Relaxed structures: I4/mcm W5Si3(110) on Pm-3m LuPd(110)

2 cells of W5Si3(110) on 4 of LuPd(110), with [001] along [1-10]; the film is strained by +0.1% and −2.5% in the plane and +1.0% along its normal. The learned potential PET-MAD placed the film on the substrate, for up to three pairs of terminations. DFT then relaxed up to 6 Å on each side of the interface, with the rest of the substrate held and the rest of the film rigid, and the same atoms of each slab alone.

The interface (20 Lu, 20 Pd, 24 Si and 40 W atoms), relaxed in r2SCAN+rVV10:
104
Lattice="0 4.802 0 -13.582 0 0 0 0 38.4" pbc="T T F"
Lu -10.189 4.789 6.981
Lu -6.793 4.789 6.981
Lu -3.398 4.789 6.981
Lu -0.002 4.789 6.981
Pd -11.885 2.385 7.244
Pd -8.49 2.385 7.244
Pd -5.094 2.385 7.244
Pd -1.699 2.385 7.244
Pd -11.884 4.794 9.319
Pd -8.489 4.794 9.319
Pd -5.093 4.794 9.319
Pd -1.698 4.794 9.319
Lu -10.188 2.394 9.463
Lu -6.792 2.394 9.463
Lu -3.397 2.394 9.463
Lu -0.001 2.394 9.463
Lu -10.187 0 11.816
Lu -6.791 0 11.816
Lu -3.396 0 11.816
Lu 0 0 11.816
Pd -11.884 2.401 11.816
Pd -8.489 2.401 11.816
Pd -5.093 2.401 11.816
Pd -1.698 2.401 11.816
Pd -11.884 0.006 14.111
Pd -5.094 0.001 14.112
Pd -1.694 0.174 14.245
Lu -10.2 2.28 14.211
Lu -6.776 2.277 14.212
Lu -13.568 2.533 14.212
Lu -3.409 2.529 14.211
Pd -8.484 4.636 14.245
Lu -13.507 0.3 16.54
Lu -3.459 0.293 16.537
Pd -8.491 2.263 16.474
Pd -1.7 2.553 16.475
Lu -10.25 4.521 16.538
Lu -6.716 4.514 16.541
Pd -11.871 2.407 17.164
Pd -5.077 2.411 17.164
Si -1.69 1.065 18.736
Si -8.481 3.757 18.737
W -9.818 1.368 18.864
W -7.14 1.37 18.862
W -3.026 3.455 18.864
W -0.349 3.453 18.863
W -12.835 1.14 19.686
W -4.125 1.141 19.687
W -10.916 3.683 19.686
W -6.044 3.684 19.685
W -1.688 2.351 21.119
W -8.48 2.473 21.119
W -8.48 0.057 21.151
Si -10.778 1.244 21.155
Si -6.181 1.243 21.154
Si -12.972 3.581 21.155
Si -3.988 3.58 21.155
W -1.689 4.767 21.15
W -12.885 1.201 22.465
W -4.075 1.202 22.466
W -10.866 3.623 22.466
W -6.094 3.623 22.465
Si -1.689 1.195 23.437
Si -8.48 3.629 23.437
W -9.836 1.228 23.531
W -7.123 1.228 23.531
W -3.045 3.597 23.531
W -0.332 3.597 23.531
Si -11.875 0.011 24.544
Si -5.084 0.011 24.544
Si -11.875 2.412 24.544
Si -5.084 2.412 24.544
W -3.05 1.212 25.563
W -0.329 1.212 25.561
W -9.841 3.613 25.563
W -7.12 3.613 25.561
Si -8.479 1.212 25.666
Si -1.688 3.613 25.666
W -10.875 1.211 26.596
W -6.087 1.211 26.595
W -12.878 3.612 26.595
W -4.084 3.612 26.596
W -8.48 0.011 27.94
W -1.691 0.01 27.94
W -8.482 2.411 27.94
W -1.689 2.412 27.94
Si -12.966 1.209 27.972
Si -3.997 1.21 27.973
Si -10.788 3.611 27.973
Si -6.175 3.61 27.972
W -10.828 1.212 29.366
W -6.134 1.21 29.37
W -12.925 3.611 29.37
W -4.037 3.613 29.366
W -3.047 1.211 30.319
W -0.325 1.208 30.323
W -9.838 3.612 30.319
W -7.116 3.609 30.323
Si -8.479 1.212 30.35
Si -1.688 3.613 30.35
Si -11.869 0.01 31.457
Si -5.084 0.012 31.452
Si -11.875 2.413 31.452
Si -5.078 2.411 31.457

The strained slab of I4/mcm W5Si3(110) alone (24 Si and 40 W atoms), relaxed in r2SCAN+rVV10:
64
Lattice="0 4.802 0 -13.582 0 0 0 0 25.92" pbc="T T F"
Si -1.689 1.217 6.528
Si -8.48 3.618 6.528
W -9.771 1.217 6.805
W -7.189 1.217 6.804
W -2.98 3.618 6.805
W -0.398 3.618 6.804
W -12.82 1.217 7.599
W -4.139 1.217 7.598
W -10.93 3.618 7.598
W -6.029 3.618 7.599
W -8.48 0.008 9.026
W -1.689 0.025 9.026
W -8.48 2.426 9.026
W -1.689 2.409 9.026
Si -10.776 1.217 9.052
Si -6.183 1.217 9.051
Si -12.974 3.618 9.051
Si -3.985 3.618 9.052
W -12.884 1.217 10.366
W -4.075 1.217 10.366
W -10.866 3.618 10.366
W -6.093 3.618 10.366
Si -1.689 1.217 11.333
Si -8.48 3.618 11.333
W -9.839 1.217 11.425
W -7.12 1.217 11.425
W -3.048 3.618 11.425
W -0.329 3.618 11.425
Si -11.875 0.017 12.444
Si -5.084 0.017 12.444
Si -11.875 2.418 12.444
Si -5.084 2.417 12.444
W -3.05 1.217 13.463
W -0.329 1.217 13.461
W -9.841 3.618 13.463
W -7.12 3.618 13.461
Si -8.479 1.217 13.566
Si -1.688 3.618 13.566
W -10.875 1.217 14.495
W -6.087 1.216 14.495
W -12.878 3.617 14.495
W -4.084 3.618 14.495
W -8.48 0.016 15.84
W -1.691 0.015 15.84
W -8.482 2.416 15.84
W -1.689 2.417 15.84
Si -12.966 1.214 15.872
Si -3.997 1.216 15.873
Si -10.788 3.617 15.873
Si -6.175 3.615 15.872
W -10.828 1.217 17.266
W -6.134 1.215 17.27
W -12.925 3.616 17.27
W -4.037 3.618 17.266
W -3.047 1.217 18.219
W -0.325 1.214 18.223
W -9.838 3.618 18.219
W -7.116 3.615 18.223
Si -8.479 1.218 18.25
Si -1.688 3.619 18.25
Si -11.869 0.015 19.357
Si -5.084 0.017 19.352
Si -11.875 2.418 19.352
Si -5.078 2.416 19.357

The interface (20 Lu, 20 Pd, 24 Si and 40 W atoms), relaxed in r2SCAN+rVV10:
104
Lattice="0 4.802 0 -13.582 0 0 0 0 38.4" pbc="T T F"
Lu -10.189 4.789 6.81
Lu -6.793 4.789 6.81
Lu -3.398 4.789 6.81
Lu -0.002 4.789 6.81
Pd -11.885 2.385 7.074
Pd -8.49 2.385 7.074
Pd -5.094 2.385 7.074
Pd -1.699 2.385 7.074
Pd -11.884 4.794 9.149
Pd -8.489 4.794 9.149
Pd -5.093 4.794 9.149
Pd -1.698 4.794 9.149
Lu -10.188 2.394 9.293
Lu -6.792 2.394 9.293
Lu -3.397 2.394 9.293
Lu -0.001 2.394 9.293
Lu -10.187 0 11.645
Lu -6.791 0 11.645
Lu -3.396 0 11.645
Lu 0 0 11.645
Pd -11.884 2.401 11.645
Pd -8.489 2.401 11.645
Pd -5.093 2.401 11.645
Pd -1.698 2.401 11.645
Lu -6.724 2.292 13.92
Lu -13.507 2.536 13.941
Pd -1.776 4.667 13.927
Pd -8.516 0.039 13.988
Pd -11.816 0.145 14.099
Lu -10.199 2.571 14.111
Lu -3.369 2.153 14.169
Pd -5.109 4.612 14.181
Pd -8.308 2.011 16.104
Pd -1.496 2.791 16.211
Lu -0.16 0.386 16.266
Pd -5.448 1.804 16.386
Lu -7.134 4.401 16.546
Pd -12.165 2.885 16.599
Lu -10.466 0.604 16.745
Lu -3.821 4 16.835
Si -2.39 1.217 17.878
Si -9.464 3.073 17.921
Si -12.745 1.763 18.84
W -7.308 1.843 18.913
Si -5.874 4.244 19.035
W -0.616 4.206 19.006
W -4.596 1.837 19.055
W -11.509 4.171 19.117
W -8.328 4.316 19.841
W -10.387 1.798 19.943
W -1.5 1.913 20.031
W -3.498 4.292 19.979
Si -8.228 1.891 21.296
W -12.705 3.052 21.35
W -12.72 0.669 21.356
W -5.95 0.68 21.353
Si -3.637 1.9 21.368
W -5.942 3.087 21.36
Si -10.386 4.262 21.357
Si -1.41 4.301 21.371
W -10.308 1.871 22.694
W -1.534 1.893 22.735
W -8.314 4.282 22.691
W -3.552 4.29 22.692
Si -12.713 1.876 23.654
Si -5.938 4.283 23.658
W -7.297 1.88 23.755
W -4.575 1.877 23.757
W -11.366 4.278 23.757
W -0.506 4.28 23.755
Si -9.332 0.678 24.773
Si -2.541 0.678 24.772
Si -9.332 3.079 24.772
Si -2.542 3.079 24.773
W -11.368 1.879 25.789
W -0.507 1.879 25.791
W -7.298 4.28 25.791
W -4.578 4.28 25.789
Si -5.937 1.879 25.894
Si -12.728 4.28 25.894
W -8.331 1.879 26.825
W -3.544 1.878 26.826
W -10.335 4.279 26.826
W -1.54 4.28 26.825
W -12.727 0.673 28.177
W -5.942 0.682 28.176
Si -10.423 1.858 28.185
Si -1.453 1.897 28.187
W -12.733 3.083 28.176
W -5.936 3.074 28.177
Si -8.244 4.298 28.187
Si -3.632 4.259 28.185
W -3.57 1.81 29.588
W -8.306 1.947 29.589
W -10.361 4.211 29.588
W -1.515 4.348 29.589
W -11.349 1.838 30.505
W -0.525 1.913 30.506
W -4.558 4.239 30.505
W -7.316 4.314 30.506
Si -5.936 1.876 30.619
Si -12.727 4.277 30.619
Si -9.333 0.673 31.583
Si -2.542 3.074 31.583

The strained slab of I4/mcm W5Si3(110) alone (24 Si and 40 W atoms), relaxed in r2SCAN+rVV10:
64
Lattice="0 4.802 0 -13.582 0 0 0 0 26.88" pbc="T T F"
Si -2.551 0.663 6.65
Si -9.342 3.064 6.65
Si -12.738 1.863 7.55
Si -5.947 4.264 7.55
W -4.553 1.826 7.74
W -7.34 1.9 7.74
W -11.344 4.227 7.74
W -0.549 4.301 7.74
W -10.332 1.773 8.612
W -1.561 1.953 8.613
W -3.541 4.174 8.612
W -8.352 4.354 8.613
W -12.737 0.673 10.011
W -5.947 0.653 10.011
Si -3.651 1.838 10.037
Si -8.242 1.889 10.037
W -12.738 3.054 10.011
W -5.946 3.074 10.011
Si -10.442 4.239 10.037
Si -1.451 4.29 10.037
W -10.352 1.859 11.365
W -1.542 1.868 11.365
W -8.332 4.269 11.365
W -3.561 4.261 11.365
Si -12.738 1.864 12.319
Si -5.947 4.265 12.319
W -7.307 1.865 12.421
W -4.585 1.862 12.422
W -11.377 4.263 12.422
W -0.516 4.266 12.421
Si -9.343 0.663 13.438
Si -2.551 0.663 13.438
Si -9.342 3.065 13.438
Si -2.552 3.064 13.438
W -11.379 1.864 14.455
W -0.517 1.864 14.457
W -7.308 4.265 14.457
W -4.588 4.265 14.455
Si -5.947 1.864 14.56
Si -12.738 4.265 14.56
W -8.341 1.864 15.491
W -3.554 1.863 15.491
W -10.345 4.264 15.491
W -1.55 4.265 15.491
W -12.737 0.658 16.842
W -5.952 0.667 16.841
W -12.743 3.068 16.841
W -5.946 3.059 16.842
Si -10.433 1.843 16.85
Si -1.463 1.882 16.852
Si -3.642 4.244 16.85
Si -8.254 4.283 16.852
W -3.58 1.795 18.254
W -8.316 1.932 18.254
W -10.371 4.196 18.254
W -1.525 4.333 18.254
W -11.359 1.823 19.17
W -0.535 1.898 19.171
W -4.568 4.224 19.17
W -7.326 4.299 19.171
Si -5.947 1.861 19.284
Si -12.738 4.262 19.284
Si -9.343 0.658 20.248
Si -2.552 3.059 20.248

The interface (20 Lu, 20 Pd, 24 Si and 40 W atoms), relaxed in r2SCAN+rVV10:
104
Lattice="0 4.802 0 -13.582 0 0 0 0 38.4" pbc="T T F"
Lu -10.189 4.789 7.086
Lu -6.793 4.789 7.086
Lu -3.398 4.789 7.086
Lu -0.002 4.789 7.086
Pd -11.885 2.385 7.349
Pd -8.49 2.385 7.349
Pd -5.094 2.385 7.349
Pd -1.699 2.385 7.349
Pd -11.884 4.794 9.425
Pd -8.489 4.794 9.425
Pd -5.093 4.794 9.425
Pd -1.698 4.794 9.425
Lu -10.188 2.394 9.569
Lu -6.792 2.394 9.569
Lu -3.397 2.394 9.569
Lu -0.001 2.394 9.569
Lu -10.187 0 11.921
Lu -6.791 0 11.921
Lu -3.396 0 11.921
Lu 0 0 11.921
Pd -11.884 2.401 11.921
Pd -8.489 2.401 11.921
Pd -5.093 2.401 11.921
Pd -1.698 2.401 11.921
Pd -8.477 0.004 14.23
Lu -10.227 2.404 14.251
Lu -6.742 2.405 14.26
Lu -3.337 2.404 14.323
Lu -0.05 2.404 14.328
Pd -12.009 0.003 14.44
Pd -4.963 0.004 14.447
Pd -1.689 0.004 14.469
Pd -8.49 2.406 16.387
Pd -11.947 2.407 16.532
Pd -5.01 2.408 16.527
Lu -10.129 0.005 16.622
Lu -6.837 0.006 16.646
Lu -3.296 0.005 16.928
Lu -0.066 0.005 16.941
Pd -1.68 2.406 16.939
Si -11.72 1.208 18.642
Si -5.205 1.208 18.642
Si -11.72 3.609 18.642
Si -5.205 3.609 18.642
Si -1.672 0.008 19.581
Si -8.459 2.409 19.599
W -2.992 2.409 19.584
W -0.35 2.409 19.584
W -9.751 0.008 19.741
W -7.165 0.008 19.753
W -12.896 0.008 20.616
W -4.027 0.008 20.617
W -10.795 2.409 20.723
W -6.123 2.409 20.726
W -1.669 1.205 21.997
Si -12.978 2.409 22.01
Si -3.941 2.409 22.011
W -1.669 3.613 21.997
Si -10.77 0.008 22.056
Si -6.149 0.008 22.061
W -8.46 1.217 22.074
W -8.46 3.601 22.073
W -12.868 0.008 23.389
W -4.051 0.009 23.389
W -10.877 2.409 23.408
W -6.043 2.409 23.409
Si -1.67 0.009 24.343
Si -8.461 2.41 24.343
W -9.82 0.009 24.445
W -7.099 0.007 24.447
W -3.029 2.41 24.445
W -0.307 2.408 24.447
Si -11.855 1.209 25.462
Si -5.065 1.209 25.463
Si -11.856 3.61 25.463
Si -5.064 3.61 25.462
W -3.029 0.009 26.477
W -0.31 0.009 26.476
W -9.82 2.41 26.477
W -7.101 2.41 26.476
Si -8.459 0.01 26.565
Si -1.668 2.411 26.565
W -10.845 0.009 27.522
W -6.074 0.008 27.525
W -12.866 2.409 27.525
W -4.053 2.41 27.522
Si -12.925 0.007 28.858
Si -3.995 0.006 28.858
W -8.462 1.202 28.869
W -1.67 1.218 28.866
Si -10.786 2.407 28.858
Si -6.134 2.408 28.858
W -8.461 3.619 28.866
W -1.671 3.603 28.869
W -10.777 0.009 30.24
W -6.143 0.007 30.242
W -12.934 2.408 30.242
W -3.986 2.41 30.24
W -2.945 0.007 31.095
W -0.401 0.005 31.093
W -9.736 2.408 31.095
W -7.191 2.406 31.093
Si -8.46 0.005 31.345
Si -1.669 2.406 31.345

The strained slab of I4/mcm W5Si3(110) alone (24 Si and 40 W atoms), relaxed in r2SCAN+rVV10:
64
Lattice="0 4.802 0 -13.582 0 0 0 0 25.92" pbc="T T F"
Si -11.845 1.213 6.617
Si -5.054 1.213 6.617
Si -11.845 3.614 6.617
Si -5.054 3.614 6.617
Si -1.659 0.012 7.601
Si -8.45 2.413 7.601
W -9.797 0.012 7.73
W -7.102 0.012 7.73
W -3.006 2.413 7.73
W -0.311 2.413 7.73
W -12.883 0.012 8.681
W -4.017 0.013 8.681
W -10.808 2.413 8.681
W -6.091 2.413 8.681
Si -10.742 0.012 10.054
Si -6.158 0.012 10.054
W -8.45 1.221 10.053
W -1.659 1.205 10.053
Si -12.949 2.413 10.054
Si -3.95 2.413 10.054
W -8.45 3.606 10.053
W -1.659 3.622 10.053
W -12.84 0.012 11.407
W -4.059 0.013 11.407
W -10.85 2.414 11.407
W -6.049 2.413 11.407
Si -1.66 0.013 12.355
Si -8.451 2.414 12.355
W -9.809 0.013 12.457
W -7.088 0.011 12.459
W -3.018 2.414 12.457
W -0.297 2.412 12.459
Si -11.845 1.213 13.475
Si -5.054 1.213 13.475
Si -11.845 3.614 13.475
Si -5.054 3.614 13.475
W -3.018 0.013 14.489
W -0.299 0.013 14.488
W -9.809 2.414 14.489
W -7.09 2.414 14.488
Si -8.449 0.014 14.577
Si -1.658 2.415 14.577
W -10.834 0.013 15.535
W -6.064 0.013 15.537
W -12.855 2.414 15.537
W -4.043 2.414 15.535
Si -12.914 0.011 16.87
Si -3.984 0.01 16.87
W -8.451 1.206 16.881
W -1.659 1.222 16.878
Si -10.775 2.411 16.87
Si -6.123 2.412 16.87
W -8.45 3.623 16.878
W -1.66 3.607 16.881
W -10.766 0.014 18.252
W -6.133 0.012 18.254
W -12.924 2.413 18.254
W -3.975 2.415 18.252
W -2.934 0.012 19.108
W -0.39 0.01 19.105
W -9.725 2.413 19.108
W -7.181 2.411 19.105
Si -8.449 0.009 19.358
Si -1.658 2.41 19.358
